Relaxed surfaces of HfSiGe (Cmcm)

Miller indices refer to the conventional cell with roughly a = 3.7 Å, b = 14.9 Å, c = 3.7 Å. A slab's termination, or an adsorbate's site, needn't be the most stable one. Unless it was free, the lattice is the bulk crystal's, which may come from another functional.

A (010) slab with OH added as an adsorbate (Ge16HHf16OSi16), relaxed in r2SCAN with the first 24 atoms held:
50
Lattice="0 7.4208 0 -7.3807 -3.7104 0 0 0 28.1586" pbc="T T F"
Ge -6.458 0 6.38
Ge -2.768 0 6.38
Ge -6.458 3.71 6.38
Ge -2.768 3.71 6.38
Hf -4.613 -1.855 7.028
Hf -4.613 1.855 7.028
Hf -0.923 1.855 7.028
Hf -0.923 5.566 7.028
Si -6.458 -1.855 9.115
Si -4.613 0 9.108
Si -0.923 0 9.108
Si -6.458 1.855 9.115
Si -2.768 1.855 9.115
Si -4.613 3.71 9.108
Si -0.923 3.71 9.108
Si -2.768 5.566 9.115
Hf -6.458 0 11.213
Hf -2.768 0 11.213
Hf -6.458 3.71 11.213
Hf -2.768 3.71 11.213
Ge -4.613 -1.855 11.932
Ge -4.613 1.855 11.932
Ge -0.923 1.855 11.932
Ge -0.923 5.566 11.932
Ge -6.461 -1.854 13.732
Ge -6.459 1.862 13.728
Ge -2.77 1.861 13.732
Ge -2.768 5.567 13.725
Hf -4.613 0.002 14.444
Hf -0.93 0 14.441
Hf -4.613 3.715 14.446
Hf -0.921 3.719 14.441
Si -4.603 -1.854 16.545
Si -4.623 1.86 16.55
Si -0.928 1.857 16.532
Si -6.463 3.709 16.545
Si -6.457 0.016 16.552
Si -2.77 -0.003 16.559
Si -2.764 3.708 16.563
Si -0.929 5.57 16.555
Hf -6.482 -1.826 18.591
Hf -2.792 1.878 18.617
Hf -6.488 1.875 18.651
Hf -2.792 5.588 18.71
Ge -0.93 0.048 19.233
Ge -4.664 3.725 19.247
Ge -0.946 3.729 19.261
Ge -4.615 -0.012 19.505
O -3.616 -1.12 20.785
H -2.971 -0.575 21.255

A (010) slab with OH added as an adsorbate (Ge16HHf16OSi16), relaxed in r2SCAN with the first 24 atoms held:
50
Lattice="0 7.4208 0 -7.3807 -3.7104 0 0 0 28.1586" pbc="T T F"
Ge -6.458 0 6.38
Ge -2.768 0 6.38
Ge -6.458 3.71 6.38
Ge -2.768 3.71 6.38
Hf -4.613 -1.855 7.028
Hf -4.613 1.855 7.028
Hf -0.923 1.855 7.028
Hf -0.923 5.566 7.028
Si -6.458 -1.855 9.115
Si -4.613 0 9.108
Si -0.923 0 9.108
Si -6.458 1.855 9.115
Si -2.768 1.855 9.115
Si -4.613 3.71 9.108
Si -0.923 3.71 9.108
Si -2.768 5.566 9.115
Hf -6.458 0 11.213
Hf -2.768 0 11.213
Hf -6.458 3.71 11.213
Hf -2.768 3.71 11.213
Ge -4.613 -1.855 11.932
Ge -4.613 1.855 11.932
Ge -0.923 1.855 11.932
Ge -0.923 5.566 11.932
Ge -6.458 -1.855 13.712
Ge -6.458 1.855 13.736
Ge -2.77 1.856 13.736
Ge -2.766 5.566 13.736
Hf -4.622 -0.006 14.447
Hf -0.914 0.007 14.445
Hf -4.622 3.717 14.445
Hf -0.914 3.705 14.447
Si -4.634 -1.854 16.547
Si -2.766 0.002 16.529
Si -4.605 1.857 16.534
Si -0.902 1.856 16.547
Si -2.769 3.712 16.529
Si -0.93 5.568 16.534
Si -6.458 -0.008 16.58
Si -6.458 3.715 16.571
Hf -6.459 1.859 18.636
Hf -2.74 1.861 18.589
Hf -2.797 5.571 18.589
Hf -6.459 -1.839 18.989
Ge -4.567 0.05 19.243
Ge -0.961 -0.035 19.229
Ge -4.575 3.676 19.229
Ge -0.969 3.76 19.243
O -6.459 -1.901 20.971
H -6.467 -1.203 21.626

A (010) slab with OH added as an adsorbate (Ge16HHf16OSi16), relaxed in r2SCAN with the first 24 atoms held:
50
Lattice="0 7.4208 0 -7.3807 -3.7104 0 0 0 28.1586" pbc="T T F"
Ge -6.458 0 6.38
Ge -2.768 0 6.38
Ge -6.458 3.71 6.38
Ge -2.768 3.71 6.38
Hf -4.613 -1.855 7.028
Hf -4.613 1.855 7.028
Hf -0.923 1.855 7.028
Hf -0.923 5.566 7.028
Si -6.458 -1.855 9.115
Si -4.613 0 9.108
Si -0.923 0 9.108
Si -6.458 1.855 9.115
Si -2.768 1.855 9.115
Si -4.613 3.71 9.108
Si -0.923 3.71 9.108
Si -2.768 5.566 9.115
Hf -6.458 0 11.213
Hf -2.768 0 11.213
Hf -6.458 3.71 11.213
Hf -2.768 3.71 11.213
Ge -4.613 -1.855 11.932
Ge -4.613 1.855 11.932
Ge -0.923 1.855 11.932
Ge -0.923 5.566 11.932
Ge -6.458 -1.852 13.727
Ge -6.458 1.852 13.727
Ge -2.767 1.852 13.727
Ge -2.767 5.568 13.727
Hf -4.612 0 14.439
Hf -0.916 0 14.437
Hf -4.612 3.71 14.433
Hf -0.928 3.711 14.438
Si -4.612 -1.854 16.546
Si -6.467 -0.001 16.549
Si -2.757 0 16.549
Si -4.612 1.855 16.545
Si -0.923 1.855 16.539
Si -0.92 5.566 16.538
Si -6.452 3.712 16.554
Si -2.772 3.711 16.553
Hf -6.452 -1.843 18.624
Hf -6.45 1.846 18.623
Hf -2.772 1.845 18.623
Hf -2.771 5.576 18.623
Ge -0.9 0.001 19.244
Ge -0.943 3.712 19.246
Ge -4.611 -0.001 19.316
Ge -4.61 3.709 19.698
O -4.595 3.571 21.512
H -4.548 4.434 21.935
